Relaxed structures: Fm-3m Au(111) on C2/c MgGeO3(110)

9 cells of Au(111) on 2 of MgGeO3(110), with [1-32] along [1-12]; the film is strained by +2.9% and −1.9% in the plane and −0.7% along its normal. The learned potential PET-MAD placed the film on the substrate, for up to three pairs of terminations. DFT then relaxed up to 6 Å on each side of the interface, with the rest of the substrate held and the rest of the film rigid, and the same atoms of each slab alone.

The interface (Au45Ge24Mg24O72), relaxed in r2SCAN+rVV10:
165
Lattice="4.2784 6.4606 0 -6.0122 6.4606 0 0 0 44.8" pbc="T T F"
O -1.575 6.324 7.017
O 3.57 6.324 7.017
O -2.164 3.426 7.648
O -3.031 9.886 7.648
Mg -1.411 1.532 7.676
Mg -2.278 7.993 7.676
Ge -1.489 4.982 8.04
Ge -2.356 11.442 8.04
O -3.998 7.484 8.377
O 1.147 7.484 8.377
O 0.236 4.701 8.626
O -0.631 11.161 8.626
Mg 1.354 2.863 8.805
Mg 0.487 9.323 8.805
O -0.392 1.97 9.311
O -1.259 8.431 9.311
Ge -4.068 6.108 9.402
Ge 1.077 6.108 9.402
O -2.378 5.46 9.602
O 2.767 5.461 9.602
O -3.716 9.283 10.618
O 1.429 9.283 10.618
Ge -1.157 2.24 10.814
Ge -2.024 8.701 10.814
O -4.782 6.398 10.936
O 0.363 6.398 10.936
O -0.29 3.661 11.493
O -1.157 10.121 11.493
Mg -1.334 5.563 11.559
Mg -2.201 12.023 11.559
O -2.126 7.452 12.012
O 3.02 7.452 12.012
Ge 1.398 3.405 12.064
Ge 0.531 9.865 12.064
O -2.995 4.865 12.475
O 2.15 4.865 12.475
Mg -3.887 6.662 12.771
Mg 1.258 6.662 12.771
O 1.306 2.096 13.198
O 0.439 8.557 13.198
O -0.495 5.879 13.524
O -1.362 12.339 13.524
Mg -0.448 1.313 13.951
Mg -1.314 7.774 13.951
O -1.339 3.11 14.247
O -2.206 9.57 14.247
Ge -0.589 4.582 14.683
O -3.068 6.976 14.688
O 2.077 6.976 14.688
Ge -1.456 11.042 14.683
Mg -3.887 8.858 15.101
Mg 1.258 8.858 15.101
O 1.113 4.308 15.239
O 0.246 10.769 15.239
O 0.444 1.504 15.761
O -0.423 7.965 15.761
Ge -3.162 5.743 15.915
Ge 1.983 5.743 15.915
O -1.46 5.173 16.155
O -2.327 11.633 16.155
O -2.007 2.424 17.016
O -2.874 8.884 17.016
Ge -0.305 1.853 17.256
Ge -1.172 8.314 17.256
O -3.912 6.092 17.41
O 1.233 6.092 17.41
O 0.565 3.288 17.932
O -0.302 9.749 17.932
Mg -0.447 5.199 18.071
Mg -1.314 11.659 18.071
O -0.4 0.62 18.483
O -1.266 7.081 18.483
Ge -3.745 9.475 18.488
Ge 1.4 9.475 18.488
O -2.128 4.487 18.924
O -2.995 10.947 18.924
Mg -3.02 6.283 19.221
Mg 2.125 6.283 19.221
O -3.839 8.178 19.647
O 1.306 8.178 19.647
O -4.774 5.5 19.974
O 0.372 5.5 19.974
Mg 0.419 0.935 20.4
Mg -0.447 7.395 20.4
O -0.488 2.723 20.664
O -1.35 9.185 20.661
Ge 0.266 4.185 21.1
Ge -0.598 10.646 21.1
O -2.21 6.594 21.171
O 2.934 6.597 21.168
Mg -3.014 8.485 21.57
Mg 2.129 8.487 21.578
O -3.196 3.935 21.711
O 1.952 3.927 21.691
O -4.703 7.635 22.222
O 0.442 7.633 22.227
Ge 2.829 5.349 22.369
Ge -2.31 5.356 22.383
O -0.619 4.758 22.562
O -1.488 11.223 22.557
O -1.126 2.104 23.507
O -1.994 8.551 23.491
Ge 0.566 1.473 23.735
Ge -0.301 7.921 23.743
O -3.034 5.632 23.913
O 2.088 5.62 23.889
Mg 0.338 4.763 24.388
Mg -0.504 11.236 24.371
O 1.411 2.898 24.489
O 0.538 9.348 24.5
O -5.496 6.598 24.81
O -0.378 6.581 24.813
Ge -2.02 2.612 25.029
Ge -2.873 9.105 24.996
O -2.113 10.594 25.41
O -1.27 4.104 25.475
Mg -2.052 6.015 25.649
Mg 3.112 5.983 25.584
O 2.319 7.7 26.042
O -2.768 7.81 26.108
Au 1.48 4.348 28.2
Au 0.714 1.43 28.312
Au -1.251 3.646 28.303
Au -3.343 5.654 28.256
Au -0.57 6.434 28.303
Au 2.18 7.203 28.327
Au -2.524 8.639 28.303
Au 0.223 9.357 28.307
Au -1.803 11.535 28.253
Au -0.893 1.996 30.645
Au 2.625 5.582 30.646
Au -2.157 6.995 30.646
Au -4.146 9.166 30.629
Au -1.41 9.867 30.642
Au -2.896 4.123 30.68
Au -0.12 4.847 30.679
Au -4.899 6.277 30.662
Au 0.612 7.722 30.65
Au 0.287 3.252 32.992
Au -1.717 5.406 32.992
Au 1.045 6.124 32.992
Au 3.808 6.842 32.992
Au -3.721 7.559 32.992
Au -0.959 8.277 32.992
Au 1.803 8.995 32.992
Au -2.963 10.431 32.992
Au -0.201 11.149 32.992
Au 0.697 1.595 35.343
Au -1.307 3.748 35.343
Au 1.455 4.466 35.343
Au -3.311 5.902 35.343
Au -0.549 6.62 35.343
Au 2.213 7.338 35.343
Au -2.553 8.773 35.343
Au 0.209 9.491 35.343
Au -1.795 11.645 35.343
Au -0.899 2.086 37.75
Au -2.904 4.239 37.75
Au -0.141 4.957 37.75
Au 2.621 5.675 37.75
Au -4.908 6.393 37.75
Au -2.145 7.11 37.75
Au 0.617 7.828 37.75
Au -4.149 9.264 37.75
Au -1.387 9.982 37.75

The strained slab of Fm-3m Au(111) alone (Au45), relaxed in r2SCAN+rVV10:
45
Lattice="4.2784 6.4606 0 -6.0122 6.4606 0 0 0 23.04" pbc="T T F"
Au 0.675 1.413 6.818
Au -1.328 3.567 6.818
Au 1.435 4.284 6.819
Au -3.333 5.72 6.817
Au -0.571 6.439 6.818
Au 2.191 7.156 6.819
Au -2.574 8.591 6.818
Au 0.189 9.31 6.818
Au -1.816 11.463 6.818
Au -0.916 1.938 9.193
Au -2.921 4.091 9.193
Au -0.159 4.809 9.192
Au 2.604 5.527 9.193
Au -4.924 6.244 9.193
Au -2.163 6.962 9.193
Au 0.6 7.681 9.193
Au -4.166 9.116 9.193
Au -1.404 9.834 9.192
Au 0.258 3.185 11.525
Au -1.746 5.339 11.525
Au 1.017 6.057 11.525
Au 3.779 6.774 11.525
Au -3.75 7.492 11.525
Au -0.988 8.21 11.525
Au 1.775 8.928 11.525
Au -2.992 10.364 11.525
Au -0.229 11.081 11.525
Au 0.668 1.528 13.877
Au -1.336 3.681 13.877
Au 1.426 4.399 13.877
Au -3.34 5.835 13.877
Au -0.578 6.553 13.877
Au 2.184 7.271 13.877
Au -2.582 8.706 13.877
Au 0.18 9.424 13.877
Au -1.824 11.578 13.877
Au -0.928 2.018 16.284
Au -2.932 4.172 16.284
Au -0.17 4.89 16.284
Au 2.592 5.608 16.284
Au -4.936 6.325 16.284
Au -2.174 7.043 16.284
Au 0.588 7.761 16.284
Au -4.178 9.197 16.284
Au -1.416 9.915 16.284
